Relaxed point defects in Ag2MgGeS4 (I-4)

Each is one defect in a periodic cell, named by the atoms that it adds and removes. Nearby atoms may have rearranged, and its site needn't be the most stable one. Unless it was free, the lattice is the bulk crystal's, which may come from another functional.

P in place of one S atom (Ag12Ge6Mg6PS23, charge +1), loosely relaxed in r2SCAN:
48
Lattice="2.8768 -8.6304 -5.4059 2.8768 8.6304 -5.4059 8.6304 -2.8768 5.4059" pbc="T T T"
Ge 8.588 -0.009 -8.07
Ag 5.308 -2.58 -7.759
S 4.153 1.29 -6.937
S 4.237 -4.568 -6.798
S 7.228 -1.271 -6.811
Mg 5.594 -0.024 -5.491
Ag 8.552 -2.836 -5.397
Mg 5.742 -5.73 -5.276
Ag 8.643 2.841 -5.286
P 6.533 2.072 -4.417
S 4.943 3.633 -4.324
S 12.76 -4.13 -4.09
S 10.26 -1.535 -4.121
S 4.469 -1.526 -3.976
S 4.475 -7.303 -3.939
S 7.038 -4.177 -3.946
Ge 11.475 -2.846 -2.805
Ag 8.622 -5.792 -2.658
Ge 5.786 -2.815 -2.718
Ag 8.665 5.67 -2.692
Ag 2.926 -5.678 -2.648
Ag 2.875 -0.009 -2.643
Ag 8.991 -0.245 -2.402
Ge 5.892 2.668 -2.37
S 10.168 -4.091 -1.485
S 10.171 -9.891 -1.44
S 7.045 -7.375 -1.39
S 4.533 -4.086 -1.415
S 1.361 -1.666 -1.369
S 7.085 -1.503 -1.427
S 10.162 1.707 -1.448
S 4.363 1.568 -1.25
S 7.078 4.161 -1.293
Ag 11.533 -5.706 -0.094
Ag 11.359 -0.029 -0.099
Ag 0.084 0.058 -0.066
Mg 8.677 -8.575 -0.038
Mg 2.948 -2.914 -0.012
Mg 8.638 -2.833 -0.044
Mg 8.637 2.865 0.054
Ag 5.695 -0.082 0.167
S 9.937 -7.059 1.403
S 7.438 -4.403 1.395
S 9.911 -1.358 1.442
S 7.392 1.314 1.438
S 4.076 -1.414 1.531
Ge 8.689 -5.73 2.674
Ge 8.638 -0.029 2.7

P in place of one S atom (Ag12Ge6Mg6PS23, charge +3), loosely relaxed in r2SCAN:
48
Lattice="2.8768 -8.6304 -5.4059 2.8768 8.6304 -5.4059 8.6304 -2.8768 5.4059" pbc="T T T"
Ag 5.571 -2.85 -8.138
Ge 8.632 -0.029 -8.108
Ag 5.738 2.875 -8.074
S 7.376 -1.459 -6.921
S 4.153 -4.457 -6.808
S 4.233 1.194 -6.824
Mg 5.399 -0.657 -5.863
Ag 2.892 -8.551 -5.421
Mg 5.638 -5.736 -5.372
Ag 2.899 -2.73 -5.4
Ag 8.685 2.795 -5.399
Mg 5.756 5.728 -5.394
Ag 8.391 -2.492 -4.958
S 12.723 -4.126 -4.055
S 4.305 4.242 -4.055
S 6.984 -4.24 -3.971
S 4.477 -7.321 -3.922
S 10.3 -1.423 -3.946
S 4.451 -1.505 -3.836
P 7.493 2.163 -3.358
Ge 5.336 2.769 -2.837
Ag 8.614 -5.793 -2.702
Ge 5.746 -2.912 -2.678
Ge 11.467 -2.866 -2.712
Ag 8.647 0.088 -2.692
Ag 2.733 0.033 -2.59
S 7.378 3.764 -1.974
S 10.135 -4.128 -1.463
S 7.092 -1.561 -1.486
S 10.199 -9.852 -1.439
S 7.083 -7.413 -1.406
S 10.239 1.614 -1.444
S 4.453 -4.193 -1.348
S 1.301 -1.633 -1.341
S 4.331 1.577 -1.318
Ag 11.46 -0.089 -0.098
Mg 8.717 -8.571 -0.006
Mg 8.644 -2.827 -0.036
Ag 5.743 -0.074 0.041
Mg 8.708 2.835 0.033
S 9.975 -7.05 1.43
S 7.419 -4.425 1.406
S 4.143 -1.377 1.446
S 9.879 -1.314 1.421
S 7.355 1.345 1.372
Ag 5.889 -2.764 2.619
Ge 8.707 -5.739 2.688
Ge 8.627 0.043 2.671

P in place of one S atom (Ag12Ge6Mg6PS23, charge +2, atomic moments summing to 0.7 μB), relaxed in r2SCAN:
48
Lattice="2.8768 -8.6304 -5.4059 2.8768 8.6304 -5.4059 8.6304 -2.8768 5.4059" pbc="T T T"
Ag 5.566 -2.854 -8.135
Ag 5.741 2.895 -8.076
S 7.382 -1.453 -6.932
S 4.143 -4.457 -6.795
S 4.236 1.193 -6.837
Mg 5.411 -0.644 -5.877
Ag 2.901 -8.571 -5.43
Mg 5.626 -5.734 -5.359
Ag 2.909 -2.71 -5.383
Ag 8.66 2.812 -5.38
Mg 5.759 5.727 -5.382
Ag 8.404 -2.518 -4.984
S 12.723 -4.141 -4.062
S 6.974 -4.231 -3.971
S 10.305 -1.432 -3.971
S 4.307 4.252 -4.037
S 4.466 -7.319 -3.926
S 4.482 -1.476 -3.842
P 7.451 2.128 -3.374
Ge 5.34 2.778 -2.812
Ge 5.767 -8.655 -2.725
Ag 8.607 -5.789 -2.7
Ge 5.745 -2.9 -2.663
Ge 11.474 -2.861 -2.732
Ag 8.635 0.072 -2.676
Ag 2.726 0.044 -2.594
S 7.356 3.737 -1.931
S 10.145 -4.12 -1.471
S 7.1 -1.589 -1.455
S 10.185 -9.859 -1.431
S 7.067 -7.405 -1.409
S 4.447 -4.171 -1.355
S 1.327 -1.642 -1.352
S 10.261 1.613 -1.429
S 4.305 1.589 -1.306
Ag 11.481 -0.103 -0.073
Mg 8.704 -8.564 -0.019
Mg 8.653 -2.84 -0.025
Ag 5.763 -0.044 0.026
Mg 8.704 2.823 0.009
S 9.971 -7.051 1.414
S 7.449 -4.434 1.386
S 4.149 -1.36 1.419
S 9.868 -1.306 1.423
S 7.362 1.354 1.387
Ag 5.885 -2.798 2.606
Ge 8.706 -5.745 2.691
Ge 8.611 0.036 2.687

P in place of one S atom (Ag24Ge12Mg12PS47, charge -1), relaxed in r2SCAN:
96
Lattice="-8.6304 -8.6304 -5.4059 8.6304 -8.6304 -5.4059 5.7536 -5.7536 10.8119" pbc="T T T"
S 1.633 -15.921 -9.398
Ag 0.02 -14.394 -8.067
S 1.547 -18.528 -6.868
S -4.199 -12.763 -6.821
S 1.581 -12.742 -6.83
Ag 2.878 -20.092 -5.389
Ag -2.82 -14.362 -5.378
Mg -0.003 -11.563 -5.379
Mg -5.738 -11.505 -5.406
Mg 5.763 -11.506 -5.409
Ag 2.86 -8.646 -5.405
Ag 2.818 -14.39 -5.337
P 1.322 -15.763 -4.067
S 4.536 -13.044 -3.99
S -4.491 -9.961 -3.993
S 1.247 -9.983 -3.975
S 7.004 -9.957 -4.001
S -1.234 -7.299 -3.997
S 4.488 -7.306 -3.998
S 4.497 -18.78 -3.943
S -1.251 -13.033 -3.929
Ag 2.789 -17.197 -2.782
Ge 0.086 -14.46 -2.758
Ge 5.761 -14.38 -2.694
Ag 2.859 -11.569 -2.676
Ag -2.866 -11.508 -2.695
Ag 8.634 -11.514 -2.729
Ge -5.743 -8.624 -2.706
Ge 0.005 -8.636 -2.702
Ge 5.744 -8.631 -2.71
Ag 2.885 -5.756 -2.697
Ag -2.863 -5.748 -2.722
S 4.427 -21.383 -1.409
S -1.339 -15.596 -1.392
S 4.453 -15.627 -1.397
S 1.299 -13.117 -1.376
S 7.108 -13.117 -1.427
S -1.343 -9.851 -1.403
S 4.411 -9.893 -1.433
S -4.413 -7.354 -1.448
S 1.342 -7.387 -1.415
S 7.065 -7.397 -1.425
S -1.326 -4.125 -1.427
Ag 5.756 -17.265 0.021
Ag -0.005 -17.23 -0.031
Mg -2.87 -14.371 -0.007
Mg 2.861 -14.374 -0.036
Mg 8.647 -14.359 -0.004
Ag -0.014 -11.486 0.008
Ag 5.734 -11.528 -0.006
Mg 8.619 -8.659 -0.002
Mg -2.914 -8.608 0.006
Mg 2.895 -8.631 0.004
Ag -0.005 -5.761 -0.004
S 4.138 -18.609 1.436
S 1.645 -15.935 1.418
S 7.396 -15.903 1.402
S 4.117 -12.856 1.428
S -1.626 -12.835 1.435
S 9.892 -12.83 1.428
S 1.634 -10.163 1.427
S 7.352 -10.211 1.428
S -1.624 -7.09 1.42
S 4.145 -7.081 1.42
S 1.638 -4.431 1.399
Ge 2.888 -17.263 2.708
Ge 8.635 -17.24 2.695
Ag 0.014 -14.392 2.697
Ag 5.754 -14.396 2.709
Ag 11.512 -14.376 2.711
Ge -2.874 -11.498 2.709
Ge 2.886 -11.502 2.701
Ge 8.625 -11.506 2.716
Ag -0.001 -8.633 2.71
Ag 5.803 -8.599 2.737
Ge 2.89 -5.75 2.698
S 4.229 -16.027 3.997
S 9.977 -16 3.987
S 1.551 -12.752 3.988
S 7.291 -12.771 3.993
S -1.535 -10.258 4.002
S 4.223 -10.252 3.983
S 9.952 -10.284 4.018
S 1.549 -6.996 3.982
S 4.191 -4.489 4.002
Ag -2.869 -14.376 5.407
Ag 2.888 -14.387 5.399
Mg 0.012 -11.503 5.413
Mg 5.766 -11.5 5.404
Mg 11.506 -11.512 5.417
Ag 2.891 -8.619 5.398
S 7.015 -9.957 6.826
S 1.26 -9.945 6.813
S 4.509 -7.288 6.832
Ge 5.763 -8.627 8.104
S 7.094 -7.38 9.396

P in place of one S atom (Ag24Ge12Mg12PS47, atomic moments summing to 0.6 μB), relaxed in r2SCAN:
96
Lattice="-8.6304 -8.6304 -5.4059 8.6304 -8.6304 -5.4059 5.7536 -5.7536 10.8119" pbc="T T T"
S 1.617 -15.918 -9.382
Ag 0.001 -14.379 -8.077
S 1.54 -18.535 -6.853
S -4.207 -12.753 -6.817
S 1.575 -12.796 -6.764
Ag 2.872 -20.118 -5.397
Ag -2.872 -14.367 -5.379
Mg -5.753 -11.502 -5.401
Mg -0.005 -11.526 -5.381
Mg 5.775 -11.488 -5.412
Ag 2.869 -8.641 -5.392
Ag 2.857 -14.451 -5.271
S 4.506 -18.795 -3.973
P 1.259 -15.767 -4.037
S -1.252 -13.046 -3.958
S 4.535 -13.032 -3.984
S -4.502 -9.956 -3.987
S 1.252 -9.974 -3.977
S 7.006 -9.947 -3.986
S -1.243 -7.3 -3.988
S 4.49 -7.278 -4.009
Ag 2.86 -17.163 -2.806
Ge 0.028 -14.4 -2.699
Ge 5.765 -14.382 -2.703
Ag -2.878 -11.512 -2.7
Ag 2.862 -11.547 -2.68
Ag 8.616 -11.525 -2.717
Ge -5.761 -8.63 -2.706
Ge 0.004 -8.634 -2.7
Ge 5.738 -8.613 -2.719
Ag -2.869 -5.766 -2.7
Ag 2.878 -5.755 -2.688
S 4.406 -21.369 -1.41
S -1.335 -15.613 -1.384
S 4.421 -15.619 -1.408
S 1.302 -13.104 -1.367
S 7.088 -13.139 -1.407
S -1.34 -9.874 -1.418
S 4.406 -9.875 -1.441
S -4.428 -7.373 -1.423
S 1.332 -7.383 -1.412
S 7.055 -7.37 -1.426
S -1.331 -4.127 -1.424
Ag 5.75 -22.99 0
Mg 2.859 -20.097 -0.012
Ag 5.74 -17.246 0.011
Mg -2.882 -14.372 0.01
Mg 2.859 -14.357 0.006
Mg 8.624 -14.396 0.022
Ag -0.023 -11.475 0.037
Ag 5.709 -11.526 -0.021
Mg 8.561 -8.701 -0.046
Mg -2.882 -8.624 -0.006
Mg 2.883 -8.628 0.007
Ag -0.004 -5.754 -0.002
S 4.129 -18.595 1.433
S 1.635 -15.931 1.423
S -1.632 -12.837 1.442
S 4.126 -12.847 1.448
S 9.874 -12.833 1.421
S 1.631 -10.161 1.438
S 7.321 -10.201 1.421
S -1.624 -7.091 1.423
S 4.128 -7.085 1.435
S 1.626 -4.426 1.413
S 7.373 -15.945 1.452
Ge 2.882 -17.255 2.716
Ge 8.635 -17.28 2.73
Ag 0.006 -14.392 2.711
Ag 5.765 -14.376 2.731
Ag 11.506 -14.378 2.711
Ge -2.877 -11.501 2.718
Ge 2.875 -11.5 2.719
Ge 8.618 -11.492 2.688
Ag -0.001 -8.632 2.721
Ag 5.764 -8.606 2.746
Ge 2.875 -5.748 2.709
S 9.973 -10.188 3.923
S 4.22 -16.014 4.003
S 9.964 -16.008 3.994
S 1.535 -12.752 3.995
S 7.322 -12.74 4.009
S -1.552 -10.247 4.006
S 4.206 -10.25 4.003
S 1.54 -6.997 3.996
S 4.2 -4.492 3.997
Ag 2.877 -14.38 5.405
Mg -0.005 -11.503 5.417
Mg 5.754 -11.498 5.414
Ag 2.871 -8.622 5.417
Ag 8.625 -8.623 5.415
S 1.253 -9.966 6.839
S 7.008 -9.962 6.835
S 4.498 -7.291 6.835
Ge 5.757 -8.623 8.111
S 7.08 -7.372 9.404
